Relaxed structures from a DFT study of Sn on Hf's site next to interstitial N in HfO2 (P21/c); at a 3-fold site of O

They can include metastable forms, forms that only their symmetry keeps from distorting, and reference structures, such as a clean host or a free molecule. Many lattices were held, and may come from another functional. Learned potentials proposed many of the starting structures, and made any amorphous part.

A supercell with the defect (31 Hf, 1 N, 64 O and 1 Sn atoms, charge -1), relaxed in r2SCAN:
97
Lattice="1.7293 0 -10.4475 9.3624 0 5.2101 -5.1136 -10.3633 0.0068" pbc="T T T"
O -1.417 -8.516 -9.581
Hf 0.402 -2.363 -9.371
Sn -2.525 -10.131 -8.897
O -0.738 -6.015 -8.666
N 4.337 -0.826 -8.68
O 1.029 -8.963 -7.874
O 1.051 -3.83 -7.945
O 1.556 -6.496 -7.726
O 1.549 -1.338 -7.733
O 3.361 -4.311 -7.024
O -1.772 -9.506 -6.925
Hf 5.091 -5.383 -6.768
Hf -0.013 -5.4 -6.75
Hf 5.091 -0.203 -6.69
Hf 2.189 -7.98 -6.305
Hf 2.186 -2.806 -6.306
Hf 7.29 -2.81 -6.327
O 3.921 -6.905 -6.057
O -1.187 -6.912 -6.024
O 3.913 -1.73 -6.04
O 5.691 -9.089 -5.373
O 0.62 -9.096 -5.29
O 0.63 -3.934 -5.333
O 5.723 -3.912 -5.347
O 1.117 -6.438 -5.109
O 6.216 -6.411 -5.136
O 1.122 -1.251 -5.109
O 6.226 -1.252 -5.105
O -2.206 -8.596 -4.352
O 2.928 -8.622 -4.403
O 2.921 -3.435 -4.392
O 8.031 -3.44 -4.415
Hf 4.66 -7.551 -4.158
Hf -0.453 -7.56 -4.114
Hf -0.472 -2.365 -4.137
Hf 4.652 -2.359 -4.122
Hf -3.35 -10.15 -3.681
Hf 1.747 -10.145 -3.678
Hf 1.755 -4.968 -3.701
Hf 6.877 -4.964 -3.716
O -1.622 -6.037 -3.414
O 3.493 -6.035 -3.447
O 8.6 -0.852 -3.44
O 3.502 -0.819 -3.428
O 0.183 -9.034 -2.7
O 5.297 -9.038 -2.743
O 5.305 -3.853 -2.739
O 0.183 -3.846 -2.722
O 0.68 -6.522 -2.505
O 5.795 -6.529 -2.514
O 0.67 -1.339 -2.513
O 5.794 -1.338 -2.524
O 2.509 -9.51 -1.793
O 2.46 -4.394 -1.792
O 7.62 -4.355 -1.821
O -2.65 -9.545 -1.737
Hf -0.891 -5.404 -1.517
Hf 4.226 -5.409 -1.536
Hf 9.343 -0.222 -1.532
Hf 4.195 -0.232 -1.443
Hf 1.342 -7.987 -1.089
Hf 6.442 -7.977 -1.072
Hf 1.323 -2.823 -1.104
Hf 6.458 -2.815 -1.127
O 3.132 -1.919 -0.981
O 8.221 -1.778 -0.862
O -2.059 -6.934 -0.821
O 3.077 -6.928 -0.819
O 4.87 -9.112 -0.117
O -0.182 -9.036 -0.14
O 4.898 -3.961 -0.137
O -0.262 -3.919 -0.11
O 5.548 -1.319 0.028
O 0.245 -6.416 0.107
O 5.365 -6.445 0.11
O 0.213 -1.234 0.079
O 2.058 -8.641 0.83
O 2.068 -3.461 0.783
O 7.2 -3.481 0.79
O 3.611 -0.28 0.875
Hf 3.837 -2.373 0.996
Hf -1.335 -7.563 1.092
Hf 3.773 -7.57 1.087
Hf 0.782 -10.17 1.514
Hf 6.011 -4.971 1.512
Hf 0.89 -4.95 1.515
O 2.621 -6.03 1.785
O 7.703 -0.865 1.77
O 4.436 -9.031 2.492
O 4.452 -3.839 2.479
O 4.924 -6.519 2.714
O 4.932 -1.334 2.748
O 1.599 -9.511 3.416
O 6.741 -4.331 3.426
Hf 8.441 -0.213 3.658
Hf 5.557 -7.988 4.133
O 7.288 -1.738 4.389

A supercell with the defect (31 Hf, 1 N, 64 O and 1 Sn atoms, charge -1), relaxed in HSE06:
97
Lattice="1.7293 0 -10.4475 9.3624 0 5.2101 -5.1136 -10.3633 0.0068" pbc="T T T"
O -1.412 -8.527 -9.595
Hf 0.399 -2.361 -9.371
Sn -2.519 -10.132 -8.899
N 4.343 -0.817 -8.685
O -0.75 -6.032 -8.646
O 1.062 -3.832 -7.953
O 1.04 -8.96 -7.879
O 1.545 -6.491 -7.716
O 1.542 -1.336 -7.724
O 3.371 -4.297 -7.04
O -1.762 -9.49 -6.939
Hf 5.087 -5.385 -6.767
Hf -0.019 -5.399 -6.749
Hf 5.086 -0.202 -6.691
Hf 2.192 -7.98 -6.305
Hf 2.191 -2.808 -6.306
Hf 7.296 -2.81 -6.328
O -1.198 -6.895 -6.005
O 3.911 -6.889 -6.039
O 3.905 -1.715 -6.028
O 5.7 -9.084 -5.384
O 5.735 -3.91 -5.356
O 0.629 -9.094 -5.296
O 0.643 -3.933 -5.341
O 1.106 -6.44 -5.1
O 6.204 -6.411 -5.128
O 1.112 -1.253 -5.1
O 6.214 -1.252 -5.098
O -2.197 -8.61 -4.366
O 2.939 -8.641 -4.423
O 2.933 -3.452 -4.41
O 8.043 -3.458 -4.435
Hf 4.657 -7.553 -4.161
Hf -0.455 -7.559 -4.112
Hf -0.477 -2.364 -4.137
Hf 4.649 -2.357 -4.123
Hf -3.346 -10.149 -3.68
Hf 1.751 -10.144 -3.678
Hf 1.76 -4.968 -3.701
Hf 6.881 -4.962 -3.716
O -1.633 -6.054 -3.397
O 3.483 -6.054 -3.43
O 8.588 -0.871 -3.422
O 3.492 -0.834 -3.413
O 5.312 -9.046 -2.757
O 0.196 -9.033 -2.706
O 5.316 -3.854 -2.748
O 0.194 -3.848 -2.731
O 0.669 -6.52 -2.496
O 5.783 -6.531 -2.506
O 0.658 -1.338 -2.504
O 5.783 -1.336 -2.517
O 2.522 -9.493 -1.811
O 2.471 -4.378 -1.809
O 7.631 -4.337 -1.839
O -2.641 -9.532 -1.749
Hf -0.896 -5.405 -1.517
Hf 4.223 -5.412 -1.536
Hf 9.341 -0.224 -1.534
Hf 4.189 -0.236 -1.441
Hf 1.344 -7.992 -1.086
Hf 6.448 -7.979 -1.071
Hf 1.325 -2.827 -1.105
Hf 6.461 -2.813 -1.125
O 3.122 -1.908 -0.964
O -2.069 -6.917 -0.803
O 3.063 -6.91 -0.801
O 8.211 -1.762 -0.844
O 4.881 -9.11 -0.128
O -0.176 -9.042 -0.144
O 4.908 -3.962 -0.144
O -0.252 -3.917 -0.118
O 5.538 -1.329 0.034
O 0.231 -6.418 0.117
O 5.353 -6.448 0.118
O 0.203 -1.229 0.092
O 2.067 -8.658 0.811
O 2.073 -3.473 0.771
O 7.212 -3.497 0.772
O 3.61 -0.286 0.885
Hf 3.832 -2.372 0.996
Hf -1.341 -7.56 1.094
Hf 3.768 -7.57 1.086
Hf 0.781 -10.173 1.515
Hf 0.893 -4.95 1.517
Hf 6.015 -4.97 1.511
O 2.61 -6.047 1.802
O 7.693 -0.881 1.787
O 4.447 -9.032 2.482
O 4.464 -3.84 2.471
O 4.912 -6.517 2.722
O 4.923 -1.33 2.758
O 1.608 -9.495 3.398
O 6.753 -4.314 3.407
Hf 8.436 -0.212 3.658
Hf 5.56 -7.988 4.133
O 7.279 -1.721 4.407

A supercell with the defect (31 Hf, 1 N, 64 O and 1 Sn atoms, charge -1), relaxed in PBEsol:
97
Lattice="1.7293 0 -10.4475 9.3624 0 5.2101 -5.1136 -10.3633 0.0068" pbc="T T T"
O -1.411 -8.506 -9.586
Hf 0.402 -2.36 -9.37
Sn -2.523 -10.127 -8.898
O -0.739 -6.013 -8.664
N 4.354 -0.806 -8.689
O 1.027 -8.964 -7.871
O 1.051 -3.832 -7.943
O 1.556 -6.498 -7.728
O 1.545 -1.344 -7.733
O 3.362 -4.313 -7.025
O -1.769 -9.509 -6.918
Hf 5.094 -5.388 -6.768
Hf -0.011 -5.405 -6.75
Hf 5.095 -0.206 -6.683
Hf 2.188 -7.984 -6.304
Hf 2.184 -2.813 -6.306
Hf 7.287 -2.816 -6.328
O 3.921 -6.907 -6.056
O -1.189 -6.913 -6.022
O 3.913 -1.732 -6.042
O 5.692 -9.091 -5.373
O 0.622 -9.096 -5.287
O 0.63 -3.935 -5.331
O 5.722 -3.914 -5.345
O 1.117 -6.437 -5.11
O 6.215 -6.409 -5.138
O 1.121 -1.252 -5.11
O 6.227 -1.253 -5.103
O -2.204 -8.595 -4.353
O 2.931 -8.623 -4.404
O 2.924 -3.436 -4.395
O 8.033 -3.441 -4.418
Hf 4.663 -7.546 -4.158
Hf -0.451 -7.555 -4.113
Hf -0.472 -2.361 -4.137
Hf 4.653 -2.355 -4.122
Hf -3.353 -10.145 -3.681
Hf 1.747 -10.14 -3.677
Hf 1.752 -4.963 -3.701
Hf 6.876 -4.96 -3.717
O -1.624 -6.036 -3.414
O 3.49 -6.035 -3.446
O 8.597 -0.854 -3.437
O 3.499 -0.821 -3.426
O 0.185 -9.032 -2.698
O 5.294 -9.035 -2.736
O 5.305 -3.852 -2.739
O 0.183 -3.845 -2.72
O 0.68 -6.522 -2.507
O 5.794 -6.53 -2.516
O 0.668 -1.34 -2.516
O 5.792 -1.337 -2.523
O 2.512 -9.51 -1.793
O 2.464 -4.392 -1.794
O 7.622 -4.356 -1.822
O -2.647 -9.544 -1.741
Hf -0.889 -5.408 -1.517
Hf 4.228 -5.414 -1.536
Hf 9.346 -0.228 -1.531
Hf 4.199 -0.237 -1.444
Hf 1.341 -7.992 -1.09
Hf 6.439 -7.982 -1.071
Hf 1.32 -2.826 -1.103
Hf 6.455 -2.82 -1.128
O 3.127 -1.915 -0.974
O 8.217 -1.779 -0.859
O -2.059 -6.932 -0.821
O 3.075 -6.928 -0.817
O 4.87 -9.113 -0.114
O -0.183 -9.037 -0.14
O 4.898 -3.962 -0.136
O -0.262 -3.922 -0.108
O 5.547 -1.32 0.027
O 0.246 -6.416 0.105
O 5.364 -6.444 0.108
O 0.208 -1.241 0.072
O 2.057 -8.641 0.828
O 2.068 -3.458 0.786
O 7.201 -3.481 0.787
O 3.62 -0.27 0.875
Hf 3.843 -2.371 0.994
Hf -1.33 -7.557 1.092
Hf 3.774 -7.566 1.088
Hf 0.777 -10.165 1.514
Hf 6.009 -4.967 1.512
Hf 0.888 -4.945 1.514
O 2.619 -6.03 1.787
O 7.697 -0.867 1.771
O 4.435 -9.03 2.494
O 4.452 -3.839 2.48
O 4.923 -6.52 2.711
O 4.925 -1.335 2.747
O 1.598 -9.512 3.414
O 6.743 -4.332 3.424
Hf 8.441 -0.219 3.657
Hf 5.557 -7.992 4.131
O 7.283 -1.738 4.39

A supercell with the defect (31 Hf, 1 N, 64 O and 1 Sn atoms, charge -1), relaxed in RPBE:
97
Lattice="1.7293 0 -10.4475 9.3624 0 5.2101 -5.1136 -10.3633 0.0068" pbc="T T T"
O -1.438 -8.478 -9.544
Hf 0.404 -2.365 -9.372
Sn -2.534 -10.131 -8.895
O -0.71 -5.977 -8.705
N 4.335 -0.818 -8.686
O 1.011 -8.964 -7.864
O 1.037 -3.829 -7.935
O 1.573 -6.506 -7.74
O 1.556 -1.347 -7.742
O 3.338 -4.347 -6.991
O -1.799 -9.547 -6.879
Hf -0.007 -5.402 -6.753
Hf 5.096 -5.383 -6.771
Hf 5.09 -0.207 -6.687
Hf 2.187 -7.98 -6.303
Hf 2.181 -2.807 -6.304
Hf 7.284 -2.81 -6.325
O -1.162 -6.951 -6.062
O 3.946 -6.943 -6.092
O 3.934 -1.769 -6.067
O 5.68 -9.101 -5.357
O 0.608 -9.1 -5.28
O 0.614 -3.939 -5.323
O 5.706 -3.918 -5.335
O 1.132 -6.433 -5.12
O 6.231 -6.407 -5.148
O 6.242 -1.251 -5.115
O 1.135 -1.247 -5.119
O 2.906 -8.585 -4.366
O 2.896 -3.401 -4.356
O 8.006 -3.403 -4.379
O -2.231 -8.555 -4.317
Hf 4.663 -7.547 -4.158
Hf -0.451 -7.56 -4.116
Hf -0.467 -2.364 -4.138
Hf 4.653 -2.361 -4.121
Hf -3.353 -10.147 -3.682
Hf 1.745 -10.145 -3.678
Hf 1.75 -4.967 -3.698
Hf 6.876 -4.967 -3.716
O 3.516 -5.995 -3.483
O 3.526 -0.783 -3.465
O 8.622 -0.815 -3.476
O -1.597 -5.998 -3.449
O 0.168 -9.031 -2.692
O 5.277 -9.029 -2.725
O 5.292 -3.851 -2.729
O 0.168 -3.839 -2.71
O 0.695 -6.527 -2.517
O 5.81 -6.532 -2.526
O 0.687 -1.341 -2.525
O 5.81 -1.343 -2.533
O 2.485 -9.548 -1.758
O 2.436 -4.431 -1.755
O 7.597 -4.395 -1.785
O -2.669 -9.574 -1.712
Hf -0.888 -5.403 -1.517
Hf 4.23 -5.405 -1.537
Hf 4.203 -0.229 -1.451
Hf 9.345 -0.223 -1.532
Hf 1.344 -7.983 -1.092
Hf 6.438 -7.977 -1.072
Hf 1.324 -2.818 -1.101
Hf 6.457 -2.818 -1.127
O 3.156 -1.944 -1.015
O -2.036 -6.97 -0.855
O 3.109 -6.967 -0.856
O 8.243 -1.816 -0.898
O 4.855 -9.117 -0.103
O -0.184 -9.032 -0.138
O 4.885 -3.963 -0.125
O -0.275 -3.924 -0.1
O 5.56 -1.304 0.021
O 0.263 -6.412 0.095
O 5.382 -6.437 0.099
O 0.226 -1.24 0.063
O 2.052 -3.428 0.812
O 7.178 -3.445 0.824
O 2.04 -8.604 0.865
O 3.595 -0.257 0.86
Hf 3.84 -2.368 0.997
Hf -1.329 -7.567 1.09
Hf 3.781 -7.569 1.087
Hf 0.785 -10.164 1.514
Hf 6.007 -4.97 1.515
Hf 0.889 -4.949 1.513
O 2.646 -5.995 1.749
O 7.724 -0.83 1.737
O 4.42 -9.027 2.506
O 4.436 -3.833 2.489
O 4.941 -6.525 2.704
O 4.938 -1.339 2.733
O 1.577 -9.546 3.453
O 6.715 -4.369 3.465
Hf 8.444 -0.217 3.657
Hf 5.556 -7.99 4.135
O 7.308 -1.775 4.352
